Relaxed structures from a DFT study of the reaction N-SiCl3* + NH3 → N-SiCl2(NH2)* + HCl (co-reactant's ligand exchange; following N-H* + SiCl4 → N-SiCl3* + HCl; the grafted Si is bonded to one NH of the surface) on β-Si3N4(0001) with 6.0 NH2 and 6.0 NH per nm²

They can include metastable forms and reference structures, such as a clean host or a free molecule. Learned potentials proposed many of the starting structures, and made any amorphous part.

A slab (Cl2H46N70Si46), relaxed in r2SCAN+rVV10 with the first 60 atoms held:
164
Lattice="13.1581 0 0 -6.5791 11.3953 0 0 0 27.5" pbc="T T F"
H 10.907 0.976 6
H 6.859 1.361 6
H 1.971 1.461 6
H 4.328 4.775 6
H 0.28 5.159 6
H 8.55 5.26 6
H -2.251 8.573 6
H 6.859 8.958 6
H 1.971 9.058 6
H 4.546 1.866 6.36
H -0.657 2.727 6.36
H 9.268 3.005 6.359
H -2.033 5.664 6.36
H 5.922 6.525 6.36
H 2.69 6.803 6.359
H 4.546 9.463 6.36
H -0.657 10.323 6.36
H -3.89 10.602 6.359
N 8.772 0 7.197
Si 10.487 0.212 7.197
Si 7.731 1.378 7.197
Si 1.52 2.207 7.197
N -0.203 2.392 7.197
N 4.609 2.426 7.197
N 8.752 2.779 7.197
N 2.193 3.798 7.197
Si 3.908 4.011 7.197
Si 1.152 5.177 7.197
Si 8.099 6.006 7.197
N -1.97 6.225 7.197
N 6.376 6.19 7.197
N 2.173 6.577 7.197
N -4.386 7.597 7.197
Si -2.672 7.809 7.197
Si 7.731 8.975 7.197
Si 1.52 9.804 7.197
N -0.203 9.989 7.197
N 4.609 10.023 7.197
N -4.406 10.375 7.197
N 4.386 0 8.649
N 10.985 1.02 8.649
N 1.97 1.372 8.649
N 6.782 1.406 8.649
Si 5.059 1.591 8.649
Si -1.152 2.42 8.649
Si 9.251 3.586 8.649
N -2.193 3.798 8.649
N 4.406 4.818 8.649
N 0.203 5.205 8.649
N 8.549 5.171 8.649
Si -1.52 5.39 8.649
Si 5.427 6.218 8.649
Si 2.672 7.384 8.649
N 4.386 7.597 8.649
N -2.173 8.617 8.649
N 1.97 8.969 8.649
N 6.782 9.003 8.649
Si 5.059 9.188 8.649
Si -1.152 10.017 8.649
Si -3.908 11.183 8.649
Si 10.492 0.201 10.103
Si 7.738 1.39 10.103
Si 1.505 2.208 10.102
N -0.22 2.392 10.095
N 4.618 2.414 10.095
N 8.761 2.791 10.094
N 2.192 3.799 10.131
Si 3.914 3.999 10.102
Si 1.158 5.188 10.102
Si 8.086 6.007 10.102
N -1.962 6.212 10.094
N 6.361 6.19 10.094
N 2.182 6.59 10.094
N -4.386 7.597 10.131
Si -2.665 7.798 10.102
Si 7.738 8.987 10.103
Si 1.504 9.803 10.103
N -0.22 9.988 10.094
N 4.616 10.009 10.097
N -4.399 10.39 10.095
N 2.192 11.392 10.133
N 4.382 0.004 11.644
N 10.987 1.002 11.557
N 1.951 1.378 11.556
N 6.797 1.42 11.556
Si 5.078 1.589 11.556
Si -1.164 2.408 11.558
Si 9.246 3.601 11.557
N -2.193 3.798 11.647
N 4.411 4.802 11.555
N 0.216 5.225 11.557
N 8.532 5.175 11.556
Si -1.506 5.385 11.556
Si 5.42 6.205 11.556
Si 2.674 7.397 11.552
N 4.39 7.598 11.65
N -2.168 8.601 11.556
N 1.943 8.966 11.565
N 6.797 9.017 11.558
Si 5.078 9.186 11.558
Si -1.17 10.011 11.551
Si -3.914 11.201 11.556
N -0.155 2.426 12.936
N 4.572 2.455 12.939
N 8.751 2.727 12.938
N 6.424 6.218 12.937
N -2.022 6.251 12.935
N 2.201 6.509 12.943
N -0.166 10.042 12.932
N 4.56 10.056 12.936
N -4.405 10.324 12.938
Si 10.475 0.236 13.027
Si 7.718 1.37 13.026
Si 1.539 2.209 13.021
Si 3.902 4.021 13.019
Si 1.143 5.154 13.02
Si 8.119 6.007 13.021
Si -2.684 7.824 13.018
Si 7.724 8.962 13.024
Si 1.523 9.825 13.013
N 8.77 0.001 13.189
N 2.197 3.798 13.179
N -4.387 7.598 13.185
H 4.177 1.823 13.634
H 9.504 2.682 13.625
H -0.498 3.094 13.625
H -2.433 5.618 13.62
H 3.004 6.372 13.564
H 6.081 6.893 13.62
H -3.657 10.294 13.629
H -0.507 10.733 13.6
H 4.254 9.426 13.671
H 1.883 7.879 14.151
N 10.908 1.15 14.422
N 6.728 1.29 14.434
N 2.098 1.38 14.431
N 4.328 4.941 14.416
N 0.142 5.1 14.424
N 8.68 5.178 14.428
N -2.22 8.719 14.427
N 1.938 8.876 14.406
N 6.726 8.89 14.431
H -0.52 5.855 14.534
H -1.226 8.881 14.525
H 1.771 0.435 14.573
H 11.888 1.353 14.554
H 6.098 2.053 14.626
H 8.374 4.227 14.571
H 5.302 5.153 14.577
H 6.092 9.652 14.622
H 10.49 0.808 15.278
H 7.209 0.958 15.26
H 2.032 1.923 15.281
H 3.849 4.694 15.27
H 0.66 4.961 15.282
H 8.639 5.715 15.283
H -2.614 8.354 15.285
H 7.2 8.597 15.274
Si 2.064 9.171 16.044
H 0.035 10.332 16.321
N 1.009 10.388 16.587
Cl 3.925 9.806 16.694
Cl 1.806 7.346 16.995
H 1.105 10.737 17.529

A slab (Cl2H46N70Si46), relaxed in r2SCAN+rVV10 with the first 60 atoms held:
164
Lattice="13.1581 0 0 -6.5791 11.3953 0 0 0 27.5" pbc="T T F"
H 10.907 0.976 6
H 6.859 1.361 6
H 1.971 1.461 6
H 4.328 4.775 6
H 0.28 5.159 6
H 8.55 5.26 6
H -2.251 8.573 6
H 6.859 8.958 6
H 1.971 9.058 6
H 4.546 1.866 6.36
H -0.657 2.727 6.36
H 9.268 3.005 6.359
H -2.033 5.664 6.36
H 5.922 6.525 6.36
H 2.69 6.803 6.359
H 4.546 9.463 6.36
H -0.657 10.323 6.36
H -3.89 10.602 6.359
N 8.772 0 7.197
Si 10.487 0.212 7.197
Si 7.731 1.378 7.197
Si 1.52 2.207 7.197
N -0.203 2.392 7.197
N 4.609 2.426 7.197
N 8.752 2.779 7.197
N 2.193 3.798 7.197
Si 3.908 4.011 7.197
Si 1.152 5.177 7.197
Si 8.099 6.006 7.197
N -1.97 6.225 7.197
N 6.376 6.19 7.197
N 2.173 6.577 7.197
N -4.386 7.597 7.197
Si -2.672 7.809 7.197
Si 7.731 8.975 7.197
Si 1.52 9.804 7.197
N -0.203 9.989 7.197
N 4.609 10.023 7.197
N -4.406 10.375 7.197
N 4.386 0 8.649
N 10.985 1.02 8.649
N 1.97 1.372 8.649
N 6.782 1.406 8.649
Si 5.059 1.591 8.649
Si -1.152 2.42 8.649
Si 9.251 3.586 8.649
N -2.193 3.798 8.649
N 4.406 4.818 8.649
N 0.203 5.205 8.649
N 8.549 5.171 8.649
Si -1.52 5.39 8.649
Si 5.427 6.218 8.649
Si 2.672 7.384 8.649
N 4.386 7.597 8.649
N -2.173 8.617 8.649
N 1.97 8.969 8.649
N 6.782 9.003 8.649
Si 5.059 9.188 8.649
Si -1.152 10.017 8.649
Si -3.908 11.183 8.649
Si 10.491 0.201 10.101
Si 7.736 1.385 10.103
Si 1.505 2.209 10.103
N -0.221 2.393 10.097
N 4.617 2.413 10.096
N 8.76 2.79 10.097
N 2.193 3.799 10.13
Si 3.914 3.997 10.102
Si 1.159 5.189 10.102
Si 8.087 6.011 10.1
N -1.961 6.213 10.096
N 6.361 6.189 10.094
N 2.183 6.59 10.094
N -4.385 7.6 10.126
Si -2.665 7.799 10.102
Si 7.739 8.989 10.102
Si 1.504 9.802 10.102
N -0.22 9.987 10.095
N 4.618 10.01 10.096
N -4.401 10.392 10.095
N 2.193 11.392 10.124
Si 9.247 3.609 11.549
N 4.381 0.003 11.647
N 10.983 1.006 11.555
N 1.95 1.379 11.558
N 6.795 1.41 11.555
Si 5.078 1.587 11.558
Si -1.165 2.408 11.559
N 4.411 4.799 11.556
N 0.219 5.225 11.559
N 8.542 5.187 11.553
Si -1.502 5.389 11.557
Si 5.417 6.203 11.554
Si 2.673 7.4 11.552
N 4.39 7.598 11.648
N -2.171 8.601 11.555
N 1.946 8.969 11.562
N 6.798 9.013 11.557
Si 5.081 9.184 11.554
Si -1.17 10.009 11.554
Si -3.916 11.201 11.558
N -2.192 3.802 11.654
N -0.156 2.425 12.94
N 4.583 2.454 12.946
N 8.717 2.744 12.924
N 6.422 6.213 12.936
N -2.012 6.259 12.938
N 2.202 6.515 12.944
N -0.166 10.026 12.933
N 4.573 10.056 12.934
N -4.411 10.326 12.939
Si 10.469 0.223 13.02
Si 7.711 1.368 13.03
Si 1.54 2.21 13.023
Si 3.906 4.019 13.024
Si 1.149 5.159 13.021
Si 8.116 6.013 13.015
Si -2.679 7.832 13.024
Si 7.723 8.961 13.024
Si 1.524 9.828 13.012
N 8.768 0.01 13.148
N 2.198 3.798 13.18
N -4.384 7.598 13.182
H 4.18 1.822 13.638
H -0.494 3.093 13.631
H -2.367 5.624 13.648
H 3.004 6.383 13.568
H 6.082 6.889 13.619
H -3.656 10.287 13.624
H -0.525 10.669 13.636
H 9.219 3.037 13.749
H 4.236 9.425 13.655
H 1.926 7.918 14.179
N 2.101 1.383 14.43
N 4.322 4.944 14.417
N 0.154 5.112 14.435
N -2.251 8.732 14.429
N 1.994 8.919 14.407
N 6.726 8.881 14.432
N 10.998 0.906 14.523
H 11.993 1.104 14.534
N 6.781 1.284 14.467
N 8.631 5.173 14.45
H 1.797 0.432 14.58
H 5.285 5.187 14.588
H -0.466 5.896 14.578
H -1.276 8.913 14.618
H 6.087 9.639 14.621
H 6.097 1.985 14.699
H 8.075 4.371 14.716
H 10.524 1.744 14.834
H 8.722 5.792 15.246
H 7.239 0.872 15.271
H 2.07 1.922 15.283
H 3.822 4.739 15.269
H 0.672 4.917 15.282
H -2.729 8.46 15.276
H 7.199 8.587 15.275
H 3.25 11.235 15.875
Si 2.025 9.232 16.055
N 2.473 10.822 16.397
Cl 3.235 7.767 16.896
Cl 0.207 8.949 17.014
H 2.461 11.13 17.357
